Relaxed structures from a DFT study of Pd at the coincidence interface of Cu(111) with N-terminated TiN(111)

They can include metastable forms and reference structures, such as a clean host or a free molecule. Learned potentials proposed many of the starting structures, and made any amorphous part.

A periodic cell (Cu83N36PdTi27), relaxed in r2SCAN with the first 30 atoms held:
147
Lattice="7.5849 4.3791 0 -7.5849 4.3791 0 0 0 22.9093" pbc="T T T"
Ti -0.851 1.461 18.439
Ti -3.37 2.925 18.439
Ti 1.687 2.925 18.439
Ti -5.907 4.39 18.439
Ti -0.851 4.391 18.439
Ti 4.206 4.391 18.439
Ti -3.379 5.839 18.439
Ti 1.677 5.84 18.439
Ti -0.841 7.304 18.439
N -5.062 2.926 19.383
N -0.005 2.925 19.383
N 5.052 2.926 19.383
N -0.005 0.006 19.515
N -2.533 1.466 19.525
N 2.523 1.466 19.525
N -2.533 4.385 19.515
N 2.523 4.385 19.515
N -0.005 5.845 19.525
Cu -1.255 0.756 21.129
Cu -2.557 2.927 21.129
Cu 2.499 2.927 21.129
Cu -6.315 5.093 21.129
Cu -3.784 5.135 21.129
Cu -1.259 5.093 21.129
Cu 1.273 5.135 21.129
Cu 3.798 5.093 21.129
Cu -0.029 7.306 21.129
Cu -5.062 2.926 21.278
Cu -0.005 2.925 21.278
Cu 5.052 2.926 21.278
Cu -0.005 0.005 0.268
Cu -1.283 2.194 0.314
Cu 1.264 2.184 0.312
Cu 3.774 2.194 0.312
Cu -5.056 4.395 0.312
Cu -2.534 4.384 0.268
Cu 0.001 4.396 0.313
Cu 2.523 4.383 0.268
Cu 5.057 4.396 0.313
Cu -1.263 6.562 0.313
Cu 1.245 6.573 0.313
Cu 3.793 6.563 0.313
Cu -2.534 1.465 2.38
Cu -0.007 1.461 2.362
Cu 2.522 1.465 2.374
Cu -6.328 3.657 2.361
Cu -3.794 3.655 2.36
Cu -1.274 3.658 2.362
Cu 1.263 3.656 2.36
Cu 3.785 3.657 2.361
Cu 6.321 3.657 2.361
Cu -2.535 5.84 2.361
Cu -0.006 5.844 2.38
Cu 2.522 5.838 2.362
Cu -1.264 0.738 4.427
Cu 1.261 0.736 4.422
Cu -5.058 2.921 4.42
Cu -2.533 2.928 4.427
Cu -0.007 2.929 4.42
Cu 2.526 2.928 4.421
Cu 5.058 2.928 4.42
Cu -3.794 5.115 4.421
Cu -1.269 5.117 4.427
Cu 1.262 5.112 4.426
Cu 3.79 5.112 4.428
Cu 0.001 7.307 4.426
Cu 0.001 0.009 6.481
Cu -3.791 2.189 6.489
Cu -1.275 2.199 6.489
Cu 1.248 2.205 6.468
Cu 3.804 2.206 6.468
Cu -5.057 4.371 6.468
Cu -2.532 4.388 6.482
Cu -0.006 4.395 6.486
Cu 2.527 4.384 6.482
Cu 5.061 4.394 6.488
Cu -1.257 6.577 6.486
Cu 1.259 6.568 6.487
Cu -1.268 3.663 8.547
Cu 1.255 3.694 8.546
Cu 6.326 3.655 8.547
Cu -2.495 5.832 8.547
Cu 2.521 5.84 8.547
Cu 1.234 8.011 8.547
Cu -2.531 1.467 8.588
Cu -0.044 1.452 8.551
Pd 2.526 1.468 8.614
Cu -3.762 3.627 8.551
Cu 3.8 3.699 8.551
Cu -0.003 5.847 8.587
Cu -5.06 2.93 10.497
Cu 0.003 2.923 10.497
Cu 5.05 2.921 10.497
Cu -2.496 2.916 10.647
Cu -1.265 5.129 10.647
Cu 1.246 5.11 10.646
Cu 6.291 5.09 10.646
Cu 3.78 5.15 10.647
Cu 0.009 7.296 10.646
Cu 1.224 0.738 10.706
Cu 2.547 2.957 10.706
Cu -3.78 5.081 10.706
N -0.001 0.007 12.252
N -2.529 1.463 12.263
N 2.527 1.463 12.281
N -2.531 4.382 12.252
N 2.53 4.383 12.252
N -0.001 5.843 12.262
N -5.056 2.926 12.395
N 0 2.92 12.394
N 5.053 2.924 12.394
Ti -1.692 2.925 13.338
Ti 0.844 4.389 13.337
Ti 5.902 4.39 13.338
Ti -1.684 5.84 13.337
Ti 3.373 5.839 13.338
Ti 0.837 7.303 13.337
Ti 0.845 1.462 13.351
Ti 3.366 2.923 13.351
Ti -4.214 4.389 13.352
N -0.847 1.463 14.663
N -3.371 2.923 14.663
N 1.684 2.926 14.665
N -5.903 4.384 14.665
N -0.847 4.386 14.659
N 4.211 4.386 14.663
N -3.373 5.842 14.664
N 1.682 5.842 14.659
N -0.843 7.304 14.66
Ti -0.003 0.004 15.889
Ti -2.531 1.464 15.89
Ti 2.526 1.465 15.894
Ti -5.06 2.923 15.89
Ti -0.003 2.925 15.89
Ti 5.055 2.924 15.89
Ti -2.53 4.385 15.889
Ti 2.525 4.385 15.889
Ti -0.003 5.843 15.888
N 0.84 1.464 17.118
N -1.691 2.925 17.117
N 3.366 2.925 17.118
N -4.216 4.386 17.118
N 0.84 4.387 17.118
N 5.897 4.386 17.117
N -1.688 5.843 17.117
N 3.369 5.843 17.118
N 0.837 7.304 17.117

A periodic cell (Cu83N36PdTi27), relaxed in r2SCAN with the first 30 atoms held:
147
Lattice="7.5849 4.3791 0 -7.5849 4.3791 0 0 0 22.9093" pbc="T T T"
Ti -0.851 1.461 18.439
Ti -3.37 2.925 18.439
Ti 1.687 2.925 18.439
Ti -5.907 4.39 18.439
Ti -0.851 4.391 18.439
Ti 4.206 4.391 18.439
Ti -3.379 5.839 18.439
Ti 1.677 5.84 18.439
Ti -0.841 7.304 18.439
N -5.062 2.926 19.383
N -0.005 2.925 19.383
N 5.052 2.926 19.383
N -0.005 0.006 19.515
N -2.533 1.466 19.525
N 2.523 1.466 19.525
N -2.533 4.385 19.515
N 2.523 4.385 19.515
N -0.005 5.845 19.525
Cu -1.255 0.756 21.129
Cu -2.557 2.927 21.129
Cu 2.499 2.927 21.129
Cu -6.315 5.093 21.129
Cu -3.784 5.135 21.129
Cu -1.259 5.093 21.129
Cu 1.273 5.135 21.129
Cu 3.798 5.093 21.129
Cu -0.029 7.306 21.129
Cu -5.062 2.926 21.278
Cu -0.005 2.925 21.278
Cu 5.052 2.926 21.278
Cu -0.007 0.004 0.268
Cu -1.282 2.196 0.312
Cu 1.264 2.184 0.311
Cu 3.773 2.196 0.312
Cu -5.055 4.396 0.313
Cu -2.536 4.385 0.268
Cu 0 4.396 0.311
Cu 2.522 4.385 0.266
Cu 5.058 4.396 0.312
Cu -1.265 6.565 0.313
Cu 1.245 6.574 0.312
Cu 3.792 6.565 0.313
Cu -2.532 1.469 2.373
Cu -0.007 1.461 2.36
Cu 2.521 1.466 2.373
Cu -6.33 3.656 2.362
Cu -3.795 3.657 2.366
Cu -1.274 3.66 2.359
Cu 1.262 3.658 2.357
Cu 3.784 3.659 2.359
Cu 6.318 3.658 2.366
Cu -2.538 5.843 2.362
Cu -0.008 5.846 2.373
Cu 2.522 5.841 2.359
Cu -1.264 0.742 4.427
Cu 1.26 0.731 4.42
Cu -5.06 2.924 4.426
Cu -2.528 2.932 4.427
Cu -0.005 2.928 4.416
Cu 2.525 2.928 4.416
Cu 5.049 2.931 4.427
Cu -3.8 5.12 4.426
Cu -1.275 5.122 4.42
Cu 1.26 5.12 4.416
Cu 3.796 5.123 4.416
Cu -0.005 7.304 4.427
Cu 2.549 4.404 6.439
Cu -0.004 0.002 6.477
Cu -3.785 2.203 6.487
Cu -1.268 2.202 6.496
Cu 1.262 2.173 6.458
Cu 3.78 2.201 6.494
Cu -5.059 4.385 6.489
Cu -2.54 4.394 6.477
Cu -0.024 4.406 6.458
Cu 5.062 4.399 6.487
Cu -1.273 6.581 6.49
Cu 1.255 6.573 6.494
Cu -6.334 3.667 8.547
Cu -3.786 3.658 8.55
Pd 1.277 3.664 8.545
Cu 3.821 3.671 8.546
Cu 6.324 3.663 8.55
Cu -2.542 5.839 8.547
Cu 2.539 5.874 8.543
Cu -0.027 1.431 8.552
Cu -2.531 1.473 8.594
Cu -1.309 3.671 8.552
Cu -5.042 5.813 8.595
Cu -0.027 5.884 8.597
Cu -5.069 2.93 10.502
Cu -0.038 2.911 10.53
Cu 5.051 2.92 10.503
Cu 1.241 0.755 10.643
Cu -1.29 5.135 10.644
Cu 3.759 5.128 10.637
Cu -2.53 2.916 10.658
Cu 2.552 2.904 10.691
Cu -3.81 5.088 10.653
Cu 1.223 5.118 10.696
Cu 6.283 5.093 10.655
Cu 0.008 7.317 10.653
N -0.001 0.004 12.255
N -2.529 1.462 12.266
N 2.527 1.463 12.262
N -2.53 4.383 12.255
N 2.529 4.384 12.258
N -0.001 5.841 12.265
N -5.058 2.924 12.396
N -0.002 2.923 12.409
N 5.056 2.923 12.396
Ti 0.845 1.458 13.34
Ti -1.695 2.925 13.341
Ti 3.365 2.926 13.344
Ti -4.212 4.39 13.341
Ti 5.901 4.389 13.342
Ti -1.684 5.839 13.339
Ti 3.373 5.838 13.338
Ti 0.836 7.304 13.341
Ti 0.845 4.389 13.352
N -0.846 1.462 14.664
N -3.372 2.924 14.663
N 1.686 2.924 14.665
N -5.903 4.385 14.662
N -0.847 4.385 14.665
N 4.211 4.385 14.663
N -3.374 5.842 14.662
N 1.683 5.843 14.663
N -0.843 7.303 14.662
Ti -0.002 0.004 15.89
Ti -2.532 1.464 15.89
Ti 2.526 1.465 15.89
Ti -5.059 2.924 15.889
Ti -0.003 2.923 15.892
Ti 5.054 2.924 15.89
Ti -2.531 4.385 15.89
Ti 2.526 4.385 15.891
Ti -0.003 5.844 15.891
N 0.841 1.464 17.118
N -1.691 2.924 17.118
N 3.366 2.924 17.118
N -4.216 4.386 17.118
N 0.84 4.386 17.118
N 5.897 4.386 17.117
N -1.688 5.843 17.118
N 3.369 5.843 17.118
N 0.837 7.304 17.118

A periodic cell (Cu83N36PdTi27), relaxed in r2SCAN with the first 30 atoms held:
147
Lattice="7.5849 4.3791 0 -7.5849 4.3791 0 0 0 22.9093" pbc="T T T"
Ti -0.851 1.461 18.439
Ti -3.37 2.925 18.439
Ti 1.687 2.925 18.439
Ti -5.907 4.39 18.439
Ti -0.851 4.391 18.439
Ti 4.206 4.391 18.439
Ti -3.379 5.839 18.439
Ti 1.677 5.84 18.439
Ti -0.841 7.304 18.439
N -5.062 2.926 19.383
N -0.005 2.925 19.383
N 5.052 2.926 19.383
N -0.005 0.006 19.515
N -2.533 1.466 19.525
N 2.523 1.466 19.525
N -2.533 4.385 19.515
N 2.523 4.385 19.515
N -0.005 5.845 19.525
Cu -1.255 0.756 21.129
Cu -2.557 2.927 21.129
Cu 2.499 2.927 21.129
Cu -6.315 5.093 21.129
Cu -3.784 5.135 21.129
Cu -1.259 5.093 21.129
Cu 1.273 5.135 21.129
Cu 3.798 5.093 21.129
Cu -0.029 7.306 21.129
Cu -5.062 2.926 21.278
Cu -0.005 2.925 21.278
Cu 5.052 2.926 21.278
Cu -0.004 0.003 0.265
Cu -1.282 2.195 0.309
Cu 1.265 2.184 0.309
Cu 3.775 2.195 0.311
Cu -5.055 4.396 0.31
Cu -2.534 4.384 0.265
Cu 0.002 4.395 0.308
Cu 2.525 4.385 0.266
Cu 5.059 4.396 0.311
Cu -1.263 6.563 0.31
Cu 1.246 6.573 0.311
Cu 3.794 6.563 0.311
Cu -2.53 1.466 2.369
Cu -0.005 1.459 2.353
Cu 2.523 1.466 2.369
Cu -6.326 3.655 2.359
Cu -3.793 3.657 2.358
Cu -1.271 3.658 2.353
Cu 1.267 3.657 2.352
Cu 3.789 3.658 2.359
Cu 6.322 3.653 2.358
Cu -2.534 5.841 2.359
Cu -0.004 5.842 2.369
Cu 2.526 5.841 2.359
Cu -1.263 0.732 4.414
Cu 1.262 0.732 4.413
Cu -5.056 2.925 4.425
Cu -2.53 2.929 4.413
Cu 0 2.926 4.403
Cu 2.531 2.929 4.414
Cu 5.057 2.926 4.425
Cu -3.801 5.12 4.418
Cu -1.268 5.116 4.414
Cu 1.268 5.116 4.413
Cu 3.801 5.12 4.417
Cu 0 7.295 4.417
Cu -3.782 2.201 6.489
Cu -1.269 2.193 6.455
Cu 1.273 2.192 6.455
Cu 3.786 2.202 6.491
Cu -5.061 4.392 6.489
Cu -2.545 4.398 6.452
Cu 0.003 4.395 6.454
Cu 2.551 4.398 6.452
Cu 5.068 4.391 6.49
Cu -1.262 6.566 6.49
Cu 1.266 6.567 6.489
Cu 0.003 8.742 6.452
Cu 0 1.418 8.453
Cu -6.325 3.652 8.543
Cu -3.788 3.665 8.542
Cu -1.3 3.683 8.453
Cu 1.31 3.677 8.453
Cu 3.798 3.673 8.545
Cu -2.54 5.839 8.545
Cu 2.539 5.84 8.542
Cu -1.248 8.025 8.545
Cu -2.514 1.473 8.587
Cu 2.52 1.474 8.587
Cu 0.002 5.834 8.587
Pd 0.003 2.924 10.423
Cu -5.054 2.924 10.499
Cu 5.059 2.925 10.5
Cu -2.547 2.937 10.638
Cu 2.579 2.934 10.644
Cu -6.315 5.091 10.64
Cu -3.815 5.106 10.646
Cu 1.286 5.128 10.637
Cu 3.802 5.141 10.648
Cu 6.306 5.069 10.643
Cu -1.291 5.154 10.644
Cu 0.022 7.288 10.646
N 2.531 1.464 12.27
N -2.533 4.388 12.259
N 2.533 4.383 12.259
N 7.58 4.378 12.259
N -0.004 5.846 12.271
N 5.053 5.838 12.271
N -5.059 2.923 12.4
N -0.002 2.923 12.441
N 5.055 2.923 12.401
Ti 0.846 1.455 13.337
Ti -1.698 2.924 13.337
Ti 3.364 2.924 13.34
Ti -4.212 4.39 13.341
Ti 0.847 4.393 13.335
Ti 5.9 4.389 13.339
Ti -1.685 5.838 13.339
Ti 3.372 5.838 13.341
Ti 0.835 7.304 13.342
N -0.848 1.46 14.668
N -3.373 2.924 14.664
N 1.687 2.924 14.668
N -5.903 4.384 14.664
N -0.848 4.387 14.668
N 4.21 4.385 14.666
N -3.375 5.843 14.665
N 1.682 5.843 14.664
N -0.845 7.304 14.666
Ti -0.002 0.005 15.891
Ti -2.532 1.465 15.893
Ti 2.524 1.463 15.893
Ti -5.06 2.925 15.895
Ti -0.003 2.925 15.893
Ti 5.053 2.924 15.894
Ti -2.533 4.383 15.892
Ti 2.524 4.386 15.892
Ti -0.002 5.843 15.892
N 0.84 1.464 17.119
N -1.691 2.925 17.119
N 3.366 2.925 17.117
N -4.217 4.386 17.119
N 0.84 4.386 17.119
N 5.896 4.386 17.117
N -1.688 5.843 17.117
N 3.368 5.843 17.119
N 0.837 7.304 17.119

A periodic cell (Cu83N36PdTi27), relaxed in r2SCAN with the first 30 atoms held:
147
Lattice="7.5849 4.3791 0 -7.5849 4.3791 0 0 0 22.9093" pbc="T T T"
Ti -0.851 1.461 18.439
Ti -3.37 2.925 18.439
Ti 1.687 2.925 18.439
Ti -5.907 4.39 18.439
Ti -0.851 4.391 18.439
Ti 4.206 4.391 18.439
Ti -3.379 5.839 18.439
Ti 1.677 5.84 18.439
Ti -0.841 7.304 18.439
N -5.062 2.926 19.383
N -0.005 2.925 19.383
N 5.052 2.926 19.383
N -0.005 0.006 19.515
N -2.533 1.466 19.525
N 2.523 1.466 19.525
N -2.533 4.385 19.515
N 2.523 4.385 19.515
N -0.005 5.845 19.525
Cu -1.255 0.756 21.129
Cu -2.557 2.927 21.129
Cu 2.499 2.927 21.129
Cu -6.315 5.093 21.129
Cu -3.784 5.135 21.129
Cu -1.259 5.093 21.129
Cu 1.273 5.135 21.129
Cu 3.798 5.093 21.129
Cu -0.029 7.306 21.129
Cu -5.062 2.926 21.278
Cu -0.005 2.925 21.278
Cu 5.052 2.926 21.278
Cu 0 0.003 0.266
Cu -1.278 2.192 0.311
Cu 1.269 2.182 0.31
Cu 3.779 2.192 0.31
Cu -5.051 4.393 0.311
Cu -2.53 4.382 0.266
Cu 0.005 4.394 0.311
Cu 2.527 4.382 0.265
Cu 5.062 4.394 0.311
Cu -1.26 6.561 0.31
Cu 1.25 6.571 0.312
Cu 3.797 6.561 0.31
Cu -2.524 1.462 2.373
Cu 0.003 1.457 2.357
Cu 2.532 1.461 2.369
Cu -6.319 3.652 2.359
Cu -3.785 3.65 2.359
Cu -1.265 3.653 2.36
Cu 1.271 3.653 2.355
Cu 3.795 3.654 2.356
Cu -2.526 5.836 2.357
Cu 0.002 5.842 2.373
Cu 2.531 5.835 2.358
Cu -1.254 8.032 2.358
Cu -1.25 0.734 4.419
Cu -5.047 2.914 4.42
Cu -2.52 2.92 4.425
Cu 0.008 2.922 4.416
Cu 2.538 2.92 4.412
Cu -6.31 5.108 4.415
Cu -3.783 5.108 4.415
Cu -1.259 5.112 4.421
Cu 1.271 5.11 4.416
Cu 3.804 5.11 4.416
Cu -2.516 7.301 4.413
Cu 0.011 7.3 4.425
Cu -3.774 2.18 6.487
Cu -1.249 2.193 6.486
Cu 1.279 2.186 6.465
Cu -7.563 4.381 6.473
Cu -5.04 4.37 6.47
Cu -2.518 4.38 6.474
Cu 0.007 4.389 6.474
Cu 2.544 4.382 6.454
Cu 5.085 4.389 6.47
Cu -3.777 6.566 6.465
Cu -1.249 6.57 6.484
Cu 1.274 6.561 6.489
Cu 0.021 1.455 8.539
Cu -6.307 3.644 8.536
Cu -3.764 3.634 8.535
Cu -1.257 3.665 8.539
Cu 1.271 3.664 8.488
Cu 3.833 3.674 8.48
Cu -5.038 5.802 8.518
Cu -2.519 5.832 8.538
Cu 2.542 5.816 8.547
Cu -1.226 8.036 8.535
Cu -2.496 1.463 8.58
Cu 0.008 5.843 8.584
Cu -5.041 2.914 10.498
Cu -0.005 2.927 10.494
Cu -2.466 7.307 10.491
Cu -1.246 0.72 10.643
Cu -2.484 2.918 10.635
Pd 2.585 2.914 10.564
Cu -6.323 5.091 10.634
Cu -3.766 5.05 10.626
Cu -1.258 5.131 10.647
Cu 1.252 5.123 10.646
Cu 3.828 5.164 10.642
Cu 0.038 7.298 10.639
N -0.003 0.004 12.253
N -2.534 1.466 12.261
N -2.534 4.383 12.252
N 2.518 4.412 12.301
N -5.066 5.821 12.307
N -0.004 5.844 12.262
N -5.06 2.925 12.397
N -0.006 2.926 12.398
N 5.055 2.925 12.392
Ti 0.84 1.459 13.344
Ti -1.693 2.926 13.332
Ti 3.356 2.927 13.323
Ti -4.214 4.389 13.344
Ti 0.84 4.394 13.349
Ti 5.895 4.39 13.333
Ti -1.691 5.841 13.334
Ti 3.37 5.844 13.347
Ti 0.832 7.305 13.337
N -0.851 1.462 14.663
N -3.373 2.926 14.669
N 1.683 2.925 14.667
N -5.907 4.384 14.668
N -0.851 4.388 14.664
N 4.21 4.385 14.665
N -3.375 5.845 14.664
N 1.678 5.846 14.668
N -0.845 7.305 14.661
Ti -0.006 0.006 15.89
Ti -2.53 1.468 15.894
Ti 2.525 1.465 15.892
Ti -5.06 2.926 15.894
Ti -0.007 2.925 15.893
Ti 5.054 2.925 15.89
Ti -2.531 4.383 15.894
Ti 2.525 4.386 15.892
Ti -0.006 5.844 15.892
N 0.84 1.465 17.117
N -1.691 2.925 17.12
N 3.365 2.925 17.118
N -4.217 4.387 17.119
N 0.84 4.387 17.118
N 5.896 4.386 17.118
N -1.689 5.845 17.118
N 3.368 5.843 17.119
N 0.836 7.305 17.117

A slab (Cu83N36PdTi27), relaxed in r2SCAN with the first 30 atoms held:
147
Lattice="7.5849 4.3791 0 -7.5849 4.3791 0 0 0 34.14" pbc="T T F"
Ti -0.851 1.46 12.562
Ti -3.37 2.925 12.562
Ti 1.687 2.925 12.562
Ti -5.908 4.39 12.562
Ti -0.851 4.39 12.562
Ti 4.206 4.39 12.562
Ti -3.38 5.839 12.562
Ti 1.677 5.839 12.562
Ti -0.842 7.304 12.562
N -5.062 2.925 13.506
N -0.005 2.925 13.506
N 5.052 2.925 13.506
N -0.005 0.006 13.638
N -2.534 1.465 13.649
N 2.523 1.465 13.649
N -2.534 4.385 13.638
N 2.523 4.385 13.638
N -0.005 5.844 13.649
Cu -1.256 0.756 15.253
Cu -2.558 2.927 15.253
Cu 2.499 2.927 15.253
Cu -6.316 5.093 15.253
Cu -3.784 5.134 15.253
Cu -1.259 5.093 15.253
Cu 1.273 5.135 15.253
Cu 3.798 5.093 15.253
Cu -0.029 7.306 15.253
Cu -5.062 2.925 15.401
Cu -0.005 2.925 15.401
Cu 5.052 2.925 15.401
N -0.006 0.006 6.501
N -2.534 1.466 6.501
N 2.523 1.466 6.501
N -5.062 2.926 6.501
N -0.006 2.926 6.501
N 5.051 2.926 6.501
N -2.534 4.385 6.501
N 2.523 4.386 6.501
N -0.006 5.845 6.501
Ti 0.837 1.466 7.309
Ti -1.691 2.926 7.309
Ti 3.366 2.926 7.309
Ti -4.219 4.385 7.309
Ti 0.837 4.385 7.308
Ti 5.894 4.385 7.309
Ti -1.691 5.845 7.309
Ti 3.365 5.845 7.309
Ti 0.837 7.305 7.308
N -0.849 1.465 8.845
N -3.376 2.925 8.846
N 1.681 2.926 8.846
N -5.905 4.386 8.846
N -0.848 4.386 8.846
N 4.208 4.386 8.846
N -3.377 5.844 8.846
N 1.68 5.844 8.846
N -0.848 7.305 8.846
Ti -0.005 0.005 9.991
Ti -2.533 1.465 9.992
Ti 2.523 1.465 9.992
Ti -5.061 2.925 9.993
Ti -0.005 2.925 9.993
Ti 5.052 2.925 9.993
Ti -2.533 4.384 9.991
Ti 2.523 4.384 9.991
Ti -0.005 5.844 9.992
N 0.838 1.465 11.236
N -1.69 2.925 11.236
N 3.366 2.925 11.236
N -4.219 4.384 11.236
N 0.838 4.384 11.236
N 5.894 4.384 11.236
N -1.69 5.844 11.236
N 3.366 5.844 11.236
N 0.838 7.304 11.236
Cu -0.005 0.005 17.307
Cu -2.534 4.384 17.307
Cu 2.523 4.384 17.307
Cu -1.282 2.195 17.353
Cu 1.264 2.183 17.353
Cu 3.775 2.195 17.353
Cu -5.055 4.395 17.354
Cu 0.002 4.395 17.353
Cu 5.058 4.395 17.354
Cu -1.264 6.563 17.353
Cu 1.246 6.574 17.353
Cu 3.793 6.563 17.353
Cu -2.534 1.465 19.423
Cu -0.007 1.459 19.408
Cu 2.522 1.464 19.422
Cu -6.33 3.656 19.408
Cu -3.793 3.655 19.408
Cu -1.274 3.657 19.408
Cu 1.263 3.655 19.407
Cu 3.784 3.657 19.407
Cu 6.32 3.655 19.408
Cu -2.535 5.839 19.408
Cu -0.006 5.844 19.423
Cu 2.521 5.839 19.408
Cu -1.268 0.734 21.481
Cu 1.259 0.735 21.478
Cu -5.06 2.926 21.472
Cu -2.532 2.926 21.481
Cu -0.004 2.925 21.469
Cu 2.524 2.926 21.478
Cu 5.053 2.924 21.469
Cu -3.795 5.114 21.478
Cu -1.268 5.113 21.481
Cu 1.261 5.114 21.478
Cu 3.787 5.114 21.478
Cu -0.004 7.305 21.481
Cu -0.002 0.008 23.544
Cu -3.796 2.195 23.542
Cu -1.264 2.196 23.543
Cu 1.262 2.196 23.541
Cu 3.791 2.196 23.541
Cu -5.058 4.389 23.543
Cu -2.531 4.387 23.544
Cu 0.001 4.383 23.544
Cu 2.526 4.385 23.542
Cu 5.052 4.383 23.543
Cu -1.268 6.575 23.543
Cu 1.264 6.574 23.543
Cu -2.528 1.466 25.598
Cu 0.001 1.468 25.606
Cu 2.527 1.46 25.603
Cu -6.322 3.654 25.598
Cu -3.795 3.653 25.598
Cu -1.267 3.657 25.598
Cu 1.257 3.658 25.604
Cu 3.795 3.658 25.603
Cu 6.32 3.657 25.598
Cu -2.534 5.847 25.606
Cu -0.004 5.846 25.597
Cu 2.527 5.841 25.606
Cu -1.267 0.736 27.643
Cu -5.061 2.922 27.643
Cu -2.533 2.924 27.639
Cu -1.271 5.115 27.642
Cu -0.005 7.303 27.639
Cu -0.044 2.925 27.655
Pd 2.524 2.923 27.746
Cu -6.344 5.078 27.655
Cu -3.779 5.078 27.654
Cu 1.238 5.147 27.655
Cu 3.809 5.146 27.655
Cu -2.493 7.305 27.655

A slab (Cu83N36PdTi27), relaxed in r2SCAN with the first 30 atoms held:
147
Lattice="7.5849 4.3791 0 -7.5849 4.3791 0 0 0 34.14" pbc="T T F"
Ti -0.851 1.46 12.562
Ti -3.37 2.925 12.562
Ti 1.687 2.925 12.562
Ti -5.908 4.39 12.562
Ti -0.851 4.39 12.562
Ti 4.206 4.39 12.562
Ti -3.38 5.839 12.562
Ti 1.677 5.839 12.562
Ti -0.842 7.304 12.562
N -5.062 2.925 13.506
N -0.005 2.925 13.506
N 5.052 2.925 13.506
N -0.005 0.006 13.638
N -2.534 1.465 13.649
N 2.523 1.465 13.649
N -2.534 4.385 13.638
N 2.523 4.385 13.638
N -0.005 5.844 13.649
Cu -1.256 0.756 15.253
Cu -2.558 2.927 15.253
Cu 2.499 2.927 15.253
Cu -6.316 5.093 15.253
Cu -3.784 5.134 15.253
Cu -1.259 5.093 15.253
Cu 1.273 5.135 15.253
Cu 3.798 5.093 15.253
Cu -0.029 7.306 15.253
Cu -5.062 2.925 15.401
Cu -0.005 2.925 15.401
Cu 5.052 2.925 15.401
N -0.005 0.006 6.501
N -2.534 1.466 6.501
N 2.523 1.466 6.501
N -5.062 2.926 6.501
N -0.005 2.926 6.501
N 5.051 2.925 6.501
N -2.534 4.385 6.501
N 2.523 4.385 6.501
N -0.005 5.845 6.501
Ti 0.837 1.466 7.309
Ti -1.691 2.926 7.309
Ti 3.366 2.926 7.309
Ti -4.219 4.385 7.309
Ti 0.837 4.385 7.309
Ti 5.894 4.385 7.309
Ti -1.691 5.845 7.309
Ti 3.365 5.845 7.309
Ti 0.837 7.305 7.309
N -0.848 1.465 8.846
N -3.376 2.925 8.846
N 1.681 2.925 8.846
N -5.905 4.386 8.846
N -0.848 4.386 8.846
N 4.208 4.386 8.846
N -3.377 5.844 8.846
N 1.68 5.844 8.846
N -0.847 7.304 8.846
Ti -0.005 0.005 9.991
Ti -2.533 1.465 9.992
Ti 2.523 1.465 9.992
Ti -5.061 2.924 9.993
Ti -0.005 2.924 9.993
Ti 5.052 2.924 9.993
Ti -2.533 4.384 9.991
Ti 2.524 4.384 9.991
Ti -0.005 5.844 9.992
N 0.838 1.465 11.236
N -1.69 2.924 11.236
N 3.366 2.925 11.236
N -4.219 4.384 11.236
N 0.838 4.384 11.236
N 5.894 4.384 11.236
N -1.69 5.844 11.236
N 3.366 5.844 11.236
N 0.838 7.304 11.236
Cu -0.005 0.007 17.307
Cu -2.534 4.386 17.307
Cu 2.523 4.385 17.307
Cu -1.282 2.197 17.354
Cu 1.265 2.185 17.352
Cu 3.775 2.197 17.352
Cu -5.055 4.397 17.352
Cu 0.002 4.398 17.354
Cu 5.059 4.397 17.354
Cu -1.262 6.565 17.354
Cu 1.246 6.576 17.354
Cu 3.794 6.564 17.354
Cu -2.534 1.468 19.428
Cu -0.007 1.464 19.408
Cu 2.523 1.468 19.42
Cu -6.329 3.659 19.407
Cu -3.793 3.658 19.406
Cu -1.275 3.661 19.409
Cu 1.262 3.659 19.406
Cu 3.785 3.66 19.406
Cu 6.323 3.66 19.409
Cu -2.534 5.843 19.407
Cu -0.006 5.847 19.428
Cu 2.521 5.84 19.409
Cu -1.263 0.743 21.485
Cu 1.26 0.74 21.474
Cu -5.058 2.924 21.468
Cu -2.534 2.932 21.485
Cu -0.008 2.934 21.468
Cu 2.526 2.932 21.473
Cu 5.06 2.934 21.467
Cu -3.793 5.119 21.474
Cu -1.27 5.122 21.485
Cu 1.262 5.116 21.485
Cu 3.79 5.116 21.485
Cu 0.001 7.311 21.484
Cu -3.793 2.196 23.548
Cu -1.269 2.207 23.548
Cu 1.245 2.213 23.518
Cu 3.812 2.214 23.518
Cu -5.057 4.37 23.518
Cu -0.006 4.395 23.548
Cu 5.063 4.395 23.548
Cu -1.259 6.586 23.548
Cu 1.265 6.576 23.548
Cu 0.004 0.015 23.554
Cu -2.533 4.394 23.554
Cu 2.528 4.387 23.554
Cu -2.527 1.474 25.616
Cu -0.037 1.473 25.619
Pd 2.529 1.474 25.63
Cu -3.772 3.631 25.619
Cu -1.263 3.664 25.616
Cu 1.247 3.697 25.619
Cu 3.812 3.697 25.619
Cu 6.321 3.664 25.616
Cu -2.49 5.852 25.619
Cu 0.001 5.854 25.616
Cu 2.529 5.853 25.616
Cu 1.246 8.011 25.619
Cu -1.273 0.737 27.671
Cu 1.232 0.726 27.712
Cu -5.058 2.935 27.663
Cu -2.521 2.929 27.669
Cu 0.001 2.932 27.663
Cu 5.053 2.932 27.664
Cu 2.527 2.968 27.711
Cu -3.763 5.105 27.711
Cu -1.258 5.117 27.669
Cu 1.264 5.132 27.669
Cu 3.79 5.132 27.669
Cu -0.01 7.308 27.671
